Relaxed surfaces of GaN5O14 (I-4)

Miller indices refer to the conventional cell with roughly a = 9.3 Å, c = 6.1 Å. A slab's termination, or an adsorbate's site, needn't be the most stable one. Unless it was free, the lattice is the bulk crystal's, which may come from another functional.

A (121) slab (4 Ga, 20 N and 56 O atoms), relaxed in r2SCAN+rVV10 with the first 45 atoms held:
80
Lattice="7.0757 0 0 -3.5729 10.1926 0 0 0 30.0632" pbc="T T F"
O 2.304 8.902 11.387
N 1.63 4.176 11.487
O 3.701 0.329 11.583
O -1.953 9.958 11.657
O 2.195 6.818 11.932
O 0.551 4.28 12.059
O 2.702 3.904 12.239
N 5.875 1.845 12.273
O 5.182 2.814 12.476
O -0.489 7.353 12.592
O 6.232 1.011 13.097
N -0.035 8.142 13.24
O -2.904 8.353 13.634
O 4.59 5.504 13.73
O 0.418 8.931 13.887
O 2.708 1.388 14.072
Ga 2.335 4.061 14.073
O 1.547 5.742 14.343
N 4.921 4.623 14.515
N 1.656 1.538 14.682
O 1.136 2.77 14.719
N 3.965 8.236 14.819
O -1.039 4.39 14.915
O 3.956 3.827 14.989
O 1.027 0.686 15.264
O 2.886 8.341 15.391
N 1.135 5.906 15.606
O -2.038 7.965 15.571
O 0.441 6.875 15.809
O 5.42 1.221 15.925
O 1.492 5.072 16.429
N 5.873 2.01 16.572
O 3.004 2.222 16.967
O -0.15 9.565 17.062
O -0.749 2.799 17.219
O 5.043 5.448 17.404
Ga -2.405 8.122 17.405
O -3.194 9.802 17.675
N 0.18 8.684 17.847
N 3.992 5.599 18.015
O 3.471 6.831 18.051
N 2.797 2.105 18.151
O 1.296 8.451 18.248
O -0.785 7.887 18.321
O 3.362 4.747 18.596
O 3.18 9.964 7.017
N 3.13 10.068 8.205
O 5.671 0.07 8.896
O -2.836 9.982 8.935
O 4.358 3.194 9.895
O 1.83 4.326 10.302
O 2.224 1.562 10.567
N 4.669 4.052 10.551
O 3.867 7.523 10.729
Ga 3.495 10.185 10.679
O 6.309 1.697 11.021
O 4.957 5.035 11.013
N 2.568 0.6 11.243
N 2.82 7.677 11.35
O 1.699 2.043 18.698
O 3.87 2.012 18.914
N 3.462 9.974 18.946
O 6.313 0.734 19.127
O 0.7 5.304 19.55
O 3.85 9.167 19.772
N 0.889 6.114 20.329
O -0.179 10.009 20.522
O 5.283 3.795 20.724
O 0.803 7.172 20.746
Ga 3.425 1.884 20.754
O 2.37 3.518 20.844
N 5.762 2.958 21.497
N -1.002 9.922 21.508
O 5.02 1.868 21.729
O 2.203 0.902 21.944
N 2.467 4.203 21.929
O 1.922 5.344 21.913
O -1.385 8.9 21.98
O -0.252 3.03 22.057
O 3.045 3.795 22.902

A (301) slab (4 Ga, 20 N and 56 O atoms), relaxed in r2SCAN+rVV10 with the first 38 atoms held:
80
Lattice="9.1438 0 0 4.5719 9.76 0 0 0 27.928" pbc="T T F"
O 10.682 4.327 11.573
N 1.475 0.824 11.731
N 4.572 3.809 11.668
N 7.669 7.266 11.854
O 7.606 4.021 12.149
O 4.572 4.796 12.191
Ga 9.144 5.079 12.341
O 11.622 9.06 12.356
O 9.508 9.576 12.423
N 7.689 2.882 12.846
O 7.11 6.784 12.833
O 1.852 0.805 12.88
O 6.666 2.246 12.935
N 10.598 9.343 12.932
O 8.78 2.592 13.324
O 11.177 6.443 13.476
O 4.572 7.902 13.838
O 2.72 3.524 13.886
O 4.246 2.023 14.155
O 9.47 5.263 14.179
O 10.682 9.406 14.266
N 10.619 5.903 14.424
N 4.572 8.888 14.361
N 3.097 2.585 14.547
O 7.606 9.1 14.842
O 9.144 0.115 14.884
Ga 4.572 0.398 15.034
O 7.05 4.379 15.049
O 4.936 4.894 15.116
O 2.538 2.103 15.526
N 7.689 7.961 15.539
N 6.026 4.662 15.625
O 10.996 5.883 15.572
O 6.666 7.325 15.628
O 8.78 7.67 16.017
O 6.605 1.762 16.169
O 9.144 3.221 16.53
O 11.864 8.603 16.579
O 5.091 9.17 6.939
O 7.228 8.762 7.028
N 6.149 9.059 7.518
O 8.883 1.75 8.416
O 7.329 3.28 8.653
O 8.571 7.154 8.777
O 6.175 9.268 8.849
N 7.919 2.34 9.095
N 8.879 8.183 9.084
O 12.2 8.965 9.259
O 9.178 9.225 9.354
Ga 9.172 0.253 9.602
O 9.686 4.571 9.637
O 2.684 4.202 9.745
O 11.124 7.155 9.733
N 12.189 7.752 9.799
O 7.696 1.794 10.214
N 10.731 4.374 10.237
O 4.069 7.327 10.304
O 1.95 1.489 10.805
O 4.593 2.797 11.196
O 7.298 8.208 11.188
O 0.422 0.07 11.44
O 8.803 6.684 11.436
O 4.227 7.058 16.54
O 4.866 0.605 16.859
O 6.102 4.722 16.962
N 6.016 1.262 17.133
N 12.391 7.684 17.161
N 9.418 4.046 17.259
O 3.068 4.589 17.563
O 9.317 5.056 17.771
Ga 4.674 5.665 17.776
N 2.957 3.459 18.199
O 6.357 1.304 18.28
O 1.783 3.018 18.309
O 12.11 7.25 18.286
O 3.911 2.874 18.636
O 5.923 6.959 18.792
O 4.9 5.287 19.681
N 5.699 6.31 19.876
O 6.153 6.578 20.94

A (211) slab (4 Ga, 20 N and 56 O atoms), relaxed in r2SCAN+rVV10 with the first 42 atoms held:
80
Lattice="7.0757 0 0 3.5729 10.1926 0 0 0 29.8994" pbc="T T F"
N 1.201 1.864 12.023
O 7.825 6.9 11.992
O 8.394 10.139 11.995
O 0.788 0.594 12.108
O 5.94 4.443 12.453
O 1.894 2.252 12.933
O 3.12 4.914 13.436
O 3.714 8.631 13.634
Ga 4.741 4.061 13.844
O 4.373 2.232 14.049
O 8.115 4.952 14.002
O 6.397 9.384 14.03
N 2.155 4.605 14.31
O 5.584 6.569 14.376
N 5.446 1.547 14.462
O 6.525 2.129 14.452
O 9.108 7.599 14.555
N 3.084 8.227 14.583
N 5.943 10.172 14.677
O 5.239 0.408 14.808
O 1.917 0.768 15.325
O 2.486 4.007 15.327
O 5.529 4.654 15.44
N 5.941 5.925 15.355
O 3.604 8.503 15.785
O 6.635 6.313 16.265
O 7.861 8.975 16.768
O 4.881 2.5 16.967
Ga 9.481 8.122 17.176
O 5.78 9.012 17.335
O 7.564 3.252 17.362
O 9.114 6.293 17.381
N 6.896 8.666 17.642
O 6.752 0.437 17.708
N 3.111 5.608 17.794
O 4.19 6.19 17.784
O 3.2 1.467 17.887
N 4.252 2.095 17.916
N 7.111 4.04 18.01
O 2.904 4.469 18.14
O 6.657 4.829 18.657
O 7.226 8.068 18.659
O 4.876 10.153 6.968
N 4.269 10.034 7.991
O 10.301 9.394 8.172
O 1.18 0.46 9.089
O 5.445 0.943 10.142
O 5.957 4.696 10.295
Ga 7.059 0.055 10.463
O 3.365 0.963 10.737
O 3.094 8.442 10.798
N 4.479 0.602 11.001
O 8.642 5.052 11.035
O 7.902 2.512 11.057
N 4.125 7.67 11.089
O 5.247 8.156 11.053
O 4.309 3.625 11.236
N 5.36 4.24 11.237
O 3.851 6.519 11.385
N 8.247 5.973 11.528
N 10.554 10.007 18.724
O 3.148 8.738 18.795
O 4.784 2.358 19.125
O 0.437 0.29 19.731
O 1.85 2.798 19.94
Ga 3.56 2.149 20.552
O 3.029 0.318 20.769
O 7.089 3.321 20.972
O 8.696 9.911 20.999
N 1.139 2.886 21.051
O 4.347 8.158 21.096
N 7.517 9.645 21.203
O 4.022 4.056 21.272
N 4.23 9.206 21.511
O 7.095 8.652 21.759
O 1.708 2.503 22.082
O 4.635 2.215 22.197
N 4.62 3.519 22.271
O 4.181 10.035 22.285
O 5.11 4.119 23.173
